Relaxed structures from a DFT study of the reaction Si2H6(g) → Si2H5* + H* (dissociative adsorption) at the two atoms of one dimer (bare Ge and bare Ge) on clean Ge(001)-2×1, strained by −3.0% in its plane

They can include metastable forms and reference structures, such as a clean host or a free molecule. Learned potentials proposed many of the starting structures, and made any amorphous part.

A slab (Ge112H38Si2), relaxed in r2SCAN+rVV10 with the first 64 atoms held:
152
Lattice="15.5209 0 0 0 15.5209 0 0 0 27.5" pbc="T T F"
H 1.94 0.792 6
H 5.82 0.792 6
H 9.701 0.792 6
H 13.581 0.792 6
H 1.94 3.088 6
H 5.82 3.088 6
H 9.701 3.088 6
H 13.581 3.088 6
H 1.94 4.672 6
H 5.82 4.672 6
H 9.701 4.672 6
H 13.581 4.672 6
H 1.94 6.968 6
H 5.82 6.968 6
H 9.701 6.968 6
H 13.581 6.968 6
H 1.94 8.552 6
H 5.82 8.552 6
H 9.701 8.552 6
H 13.581 8.552 6
H 1.94 10.849 6
H 5.82 10.849 6
H 9.701 10.849 6
H 13.581 10.849 6
H 1.94 12.433 6
H 5.82 12.433 6
H 9.701 12.433 6
H 13.581 12.433 6
H 1.94 14.729 6
H 5.82 14.729 6
H 9.701 14.729 6
H 13.581 14.729 6
Ge 1.94 1.94 7.026
Ge 5.82 1.94 7.026
Ge 9.701 1.94 7.026
Ge 13.581 1.94 7.026
Ge 1.94 5.82 7.026
Ge 5.82 5.82 7.026
Ge 9.701 5.82 7.026
Ge 13.581 5.82 7.026
Ge 1.94 9.701 7.026
Ge 5.82 9.701 7.026
Ge 9.701 9.701 7.026
Ge 13.581 9.701 7.026
Ge 1.94 13.581 7.026
Ge 5.82 13.581 7.026
Ge 9.701 13.581 7.026
Ge 13.581 13.581 7.026
Ge 0 1.94 8.47
Ge 3.88 1.94 8.47
Ge 7.76 1.94 8.47
Ge 11.641 1.94 8.47
Ge 0 5.82 8.47
Ge 3.88 5.82 8.47
Ge 7.76 5.82 8.47
Ge 11.641 5.82 8.47
Ge 0 9.701 8.47
Ge 3.88 9.701 8.47
Ge 7.76 9.701 8.47
Ge 11.641 9.701 8.47
Ge 0 13.581 8.47
Ge 3.88 13.581 8.47
Ge 7.76 13.581 8.47
Ge 11.641 13.581 8.47
Ge 3.94 0 9.916
Ge 7.749 0 9.908
Ge 11.697 0 9.916
Ge 15.508 0.001 9.91
Ge 3.897 3.881 9.909
Ge 7.708 3.881 9.917
Ge 11.656 3.875 9.899
Ge 15.463 3.879 9.914
Ge 3.936 7.761 9.915
Ge 7.744 7.761 9.905
Ge 11.695 7.761 9.91
Ge 15.497 7.762 9.903
Ge 3.898 11.639 9.911
Ge 7.707 11.64 9.919
Ge 11.656 11.644 9.9
Ge 15.464 11.641 9.915
Ge 1.964 0.005 11.279
Ge 9.722 0 11.28
Ge 1.918 3.883 11.273
Ge 9.691 3.875 11.27
Ge 1.951 7.769 11.264
Ge 9.72 7.762 11.265
Ge 1.92 11.64 11.277
Ge 9.69 11.64 11.273
Ge 13.611 0 11.437
Ge 5.792 3.884 11.439
Ge 13.544 3.876 11.428
Ge 5.848 7.761 11.436
Ge 13.605 7.76 11.434
Ge 5.793 11.633 11.444
Ge 13.545 11.644 11.429
Ge 5.854 15.519 11.437
Ge 1.941 1.947 12.707
Ge 9.699 1.941 12.705
Ge 1.921 5.833 12.685
Ge 9.706 5.816 12.673
Ge 1.929 9.697 12.704
Ge 9.701 9.702 12.685
Ge 1.939 13.581 12.7
Ge 9.7 13.579 12.7
Ge 5.823 1.94 12.92
Ge 13.573 1.941 12.921
Ge 5.827 5.824 12.926
Ge 13.554 5.813 12.91
Ge 5.827 9.693 12.934
Ge 13.554 9.705 12.91
Ge 5.824 13.578 12.924
Ge 13.573 13.58 12.92
Ge 3.82 1.796 14.312
Ge 11.568 1.806 14.314
Ge 0.062 2.074 14.306
Ge 7.825 2.078 14.313
Ge 0.042 5.66 14.287
Ge 7.872 5.697 14.258
Ge 3.788 5.944 14.274
Ge 11.554 5.974 14.301
Ge 11.556 9.548 14.306
Ge 3.8 9.566 14.306
Ge 7.867 9.822 14.277
Ge 0.038 9.856 14.293
Ge 0.063 13.443 14.301
Ge 7.831 13.438 14.31
Ge 3.813 13.715 14.305
Ge 11.567 13.716 14.31
Ge 8.739 -0.001 15.128
Ge 2.898 3.87 15.125
Ge 10.653 3.888 15.118
Ge 0.88 7.756 15.114
Ge 2.89 11.644 15.129
Ge 10.655 11.635 15.119
Ge 0.976 15.518 15.122
Ge 8.704 7.755 15.276
H 5.893 7.736 15.552
Ge 3.251 7.741 15.92
Ge 11.107 0 15.978
Ge 0.526 3.878 15.976
Ge 8.284 3.907 15.952
Ge 11.153 7.758 16.019
Ge 0.518 11.642 15.976
Ge 8.288 11.62 15.964
Ge 3.344 15.515 15.976
H 7.8 7.679 16.927
Si 6.214 7.736 16.991
H 4.99 4.846 17.271
H 5.982 9.062 17.612
Si 5.532 5.86 18.215
H 6.671 5.28 18.966
H 4.474 6.285 19.164

A slab (Ge112H38Si2), relaxed in r2SCAN+rVV10 with the first 64 atoms held:
152
Lattice="15.5209 0 0 0 15.5209 0 0 0 27.5" pbc="T T F"
H 1.94 0.792 6
H 5.82 0.792 6
H 9.701 0.792 6
H 13.581 0.792 6
H 1.94 3.088 6
H 5.82 3.088 6
H 9.701 3.088 6
H 13.581 3.088 6
H 1.94 4.672 6
H 5.82 4.672 6
H 9.701 4.672 6
H 13.581 4.672 6
H 1.94 6.968 6
H 5.82 6.968 6
H 9.701 6.968 6
H 13.581 6.968 6
H 1.94 8.552 6
H 5.82 8.552 6
H 9.701 8.552 6
H 13.581 8.552 6
H 1.94 10.849 6
H 5.82 10.849 6
H 9.701 10.849 6
H 13.581 10.849 6
H 1.94 12.433 6
H 5.82 12.433 6
H 9.701 12.433 6
H 13.581 12.433 6
H 1.94 14.729 6
H 5.82 14.729 6
H 9.701 14.729 6
H 13.581 14.729 6
Ge 1.94 1.94 7.026
Ge 5.82 1.94 7.026
Ge 9.701 1.94 7.026
Ge 13.581 1.94 7.026
Ge 1.94 5.82 7.026
Ge 5.82 5.82 7.026
Ge 9.701 5.82 7.026
Ge 13.581 5.82 7.026
Ge 1.94 9.701 7.026
Ge 5.82 9.701 7.026
Ge 9.701 9.701 7.026
Ge 13.581 9.701 7.026
Ge 1.94 13.581 7.026
Ge 5.82 13.581 7.026
Ge 9.701 13.581 7.026
Ge 13.581 13.581 7.026
Ge 0 1.94 8.47
Ge 3.88 1.94 8.47
Ge 7.76 1.94 8.47
Ge 11.641 1.94 8.47
Ge 0 5.82 8.47
Ge 3.88 5.82 8.47
Ge 7.76 5.82 8.47
Ge 11.641 5.82 8.47
Ge 0 9.701 8.47
Ge 3.88 9.701 8.47
Ge 7.76 9.701 8.47
Ge 11.641 9.701 8.47
Ge 0 13.581 8.47
Ge 3.88 13.581 8.47
Ge 7.76 13.581 8.47
Ge 11.641 13.581 8.47
Ge 3.937 0 9.914
Ge 7.747 0 9.907
Ge 11.698 0 9.915
Ge 15.505 0.001 9.906
Ge 3.893 3.88 9.906
Ge 7.703 3.881 9.915
Ge 11.655 3.878 9.904
Ge 15.461 3.88 9.915
Ge 3.938 7.76 9.914
Ge 7.747 7.762 9.907
Ge 11.698 7.76 9.913
Ge 15.506 7.761 9.907
Ge 3.894 11.64 9.906
Ge 7.705 11.64 9.916
Ge 11.658 11.642 9.903
Ge 15.463 11.64 9.916
Ge 1.96 0.001 11.272
Ge 9.722 0.003 11.277
Ge 1.917 3.88 11.273
Ge 9.683 3.879 11.273
Ge 1.961 7.762 11.274
Ge 9.723 7.764 11.273
Ge 1.92 11.639 11.274
Ge 9.688 11.64 11.271
Ge 5.851 0.002 11.433
Ge 13.611 0 11.435
Ge 5.787 3.881 11.433
Ge 13.546 3.88 11.434
Ge 5.851 7.762 11.434
Ge 13.611 7.759 11.433
Ge 5.788 11.639 11.435
Ge 13.547 11.638 11.436
Ge 1.938 1.941 12.698
Ge 9.697 1.942 12.704
Ge 1.934 5.821 12.697
Ge 9.695 5.819 12.688
Ge 1.939 9.7 12.703
Ge 9.7 9.707 12.695
Ge 1.938 13.581 12.695
Ge 9.7 13.579 12.695
Ge 5.818 1.942 12.919
Ge 13.575 1.939 12.919
Ge 5.815 5.821 12.918
Ge 13.569 5.82 12.918
Ge 5.819 9.7 12.921
Ge 13.569 9.697 12.92
Ge 5.814 13.582 12.915
Ge 13.577 13.58 12.919
Ge 3.811 1.802 14.303
Ge 11.57 1.803 14.31
Ge 0.063 2.074 14.302
Ge 7.821 2.085 14.311
Ge 0.059 5.676 14.3
Ge 7.837 5.678 14.274
Ge 3.807 5.956 14.301
Ge 11.559 5.965 14.298
Ge 11.564 9.546 14.311
Ge 3.813 9.561 14.31
Ge 0.06 9.834 14.301
Ge 7.843 9.84 14.279
Ge 0.065 13.439 14.301
Ge 7.823 13.452 14.293
Ge 3.808 13.719 14.302
Ge 11.569 13.718 14.303
Ge 8.734 0.006 15.122
Ge 2.898 3.879 15.12
Ge 10.655 3.884 15.116
Ge 0.965 7.755 15.121
Ge 2.899 11.639 15.121
Ge 10.669 11.636 15.117
Ge 0.975 15.517 15.12
Ge 8.678 7.756 15.205
Ge 8.294 11.648 15.946
Ge 3.343 -0.001 15.972
Ge 0.529 3.877 15.971
Ge 8.287 3.899 15.966
Ge 11.104 7.748 15.994
Ge 3.334 7.755 15.971
Ge 0.529 11.637 15.97
Ge 11.102 15.518 15.974
H 7.743 7.581 16.918
H 6.14 9.34 17.295
Si 7.121 8.481 17.997
H 9.971 9.903 18.168
H 6.419 7.511 18.874
Si 8.853 9.613 19.096
H 8.32 10.872 19.67
H 9.345 8.736 20.19

A slab (Ge112H38Si2), relaxed in r2SCAN+rVV10 with the first 64 atoms held:
152
Lattice="15.5209 0 0 0 15.5209 0 0 0 27.5" pbc="T T F"
H 1.94 0.792 6
H 5.82 0.792 6
H 9.701 0.792 6
H 13.581 0.792 6
H 1.94 3.088 6
H 5.82 3.088 6
H 9.701 3.088 6
H 13.581 3.088 6
H 1.94 4.672 6
H 5.82 4.672 6
H 9.701 4.672 6
H 13.581 4.672 6
H 1.94 6.968 6
H 5.82 6.968 6
H 9.701 6.968 6
H 13.581 6.968 6
H 1.94 8.552 6
H 5.82 8.552 6
H 9.701 8.552 6
H 13.581 8.552 6
H 1.94 10.849 6
H 5.82 10.849 6
H 9.701 10.849 6
H 13.581 10.849 6
H 1.94 12.433 6
H 5.82 12.433 6
H 9.701 12.433 6
H 13.581 12.433 6
H 1.94 14.729 6
H 5.82 14.729 6
H 9.701 14.729 6
H 13.581 14.729 6
Ge 1.94 1.94 7.026
Ge 5.82 1.94 7.026
Ge 9.701 1.94 7.026
Ge 13.581 1.94 7.026
Ge 1.94 5.82 7.026
Ge 5.82 5.82 7.026
Ge 9.701 5.82 7.026
Ge 13.581 5.82 7.026
Ge 1.94 9.701 7.026
Ge 5.82 9.701 7.026
Ge 9.701 9.701 7.026
Ge 13.581 9.701 7.026
Ge 1.94 13.581 7.026
Ge 5.82 13.581 7.026
Ge 9.701 13.581 7.026
Ge 13.581 13.581 7.026
Ge 0 1.94 8.47
Ge 3.88 1.94 8.47
Ge 7.76 1.94 8.47
Ge 11.641 1.94 8.47
Ge 0 5.82 8.47
Ge 3.88 5.82 8.47
Ge 7.76 5.82 8.47
Ge 11.641 5.82 8.47
Ge 0 9.701 8.47
Ge 3.88 9.701 8.47
Ge 7.76 9.701 8.47
Ge 11.641 9.701 8.47
Ge 0 13.581 8.47
Ge 3.88 13.581 8.47
Ge 7.76 13.581 8.47
Ge 11.641 13.581 8.47
Ge 3.938 -0.001 9.915
Ge 7.747 0 9.908
Ge 11.695 0 9.916
Ge 15.504 0.001 9.906
Ge 3.894 3.88 9.906
Ge 7.705 3.881 9.916
Ge 11.659 3.877 9.902
Ge 15.464 3.881 9.914
Ge 3.939 7.761 9.915
Ge 7.747 7.76 9.907
Ge 11.697 7.761 9.914
Ge 15.508 7.76 9.906
Ge 3.895 11.64 9.908
Ge 7.702 11.641 9.916
Ge 11.653 11.641 9.905
Ge 15.462 11.642 9.913
Ge 1.959 0.002 11.272
Ge 1.92 3.88 11.273
Ge 9.689 3.873 11.267
Ge 1.962 7.761 11.273
Ge 9.722 7.759 11.274
Ge 1.917 11.639 11.272
Ge 9.681 11.637 11.274
Ge 9.719 15.519 11.28
Ge 13.609 0.004 11.435
Ge 5.788 3.881 11.433
Ge 13.549 3.882 11.434
Ge 5.853 7.764 11.435
Ge 13.612 7.76 11.432
Ge 5.789 11.639 11.439
Ge 13.547 11.644 11.43
Ge 5.851 15.518 11.435
Ge 1.935 1.941 12.699
Ge 9.694 1.942 12.704
Ge 1.941 5.821 12.697
Ge 9.709 5.808 12.684
Ge 1.934 9.7 12.699
Ge 9.685 9.7 12.696
Ge 1.934 13.581 12.693
Ge 9.697 13.576 12.702
Ge 5.814 1.938 12.915
Ge 13.574 1.944 12.92
Ge 5.818 5.822 12.917
Ge 13.576 5.821 12.918
Ge 5.822 9.701 12.928
Ge 13.576 9.703 12.909
Ge 5.819 13.579 12.925
Ge 13.576 13.584 12.917
Ge 3.808 1.805 14.301
Ge 11.566 1.817 14.309
Ge 0.061 2.081 14.303
Ge 7.815 2.076 14.306
Ge 0.066 5.682 14.299
Ge 7.848 5.671 14.26
Ge 3.813 5.963 14.305
Ge 11.571 5.971 14.305
Ge 3.808 9.566 14.304
Ge 11.565 9.572 14.283
Ge 0.057 9.84 14.302
Ge 7.837 9.841 14.305
Ge 0.063 13.444 14.298
Ge 7.827 13.438 14.312
Ge 3.804 13.723 14.299
Ge 11.572 13.73 14.306
Ge 0.969 0.002 15.117
Ge 8.736 0.001 15.123
Ge 2.901 3.884 15.119
Ge 10.658 3.896 15.131
Ge 0.969 7.762 15.121
Ge 2.893 11.645 15.116
Ge 10.668 11.649 15.114
Ge 8.685 7.748 15.199
Ge 3.337 0.002 15.97
Ge 11.104 0.01 15.974
Ge 0.532 3.883 15.972
Ge 8.275 3.894 15.956
Ge 3.339 7.765 15.972
Ge 11.118 7.781 15.961
Ge 0.527 11.643 15.97
Ge 8.306 11.636 15.98
H 7.741 7.484 16.893
H 10.492 5.458 17.944
Si 8.245 7.725 18.327
H 8.905 9.05 18.312
Si 9.634 5.975 19.037
H 6.984 7.803 19.111
H 8.791 4.882 19.577
H 10.494 6.515 20.121
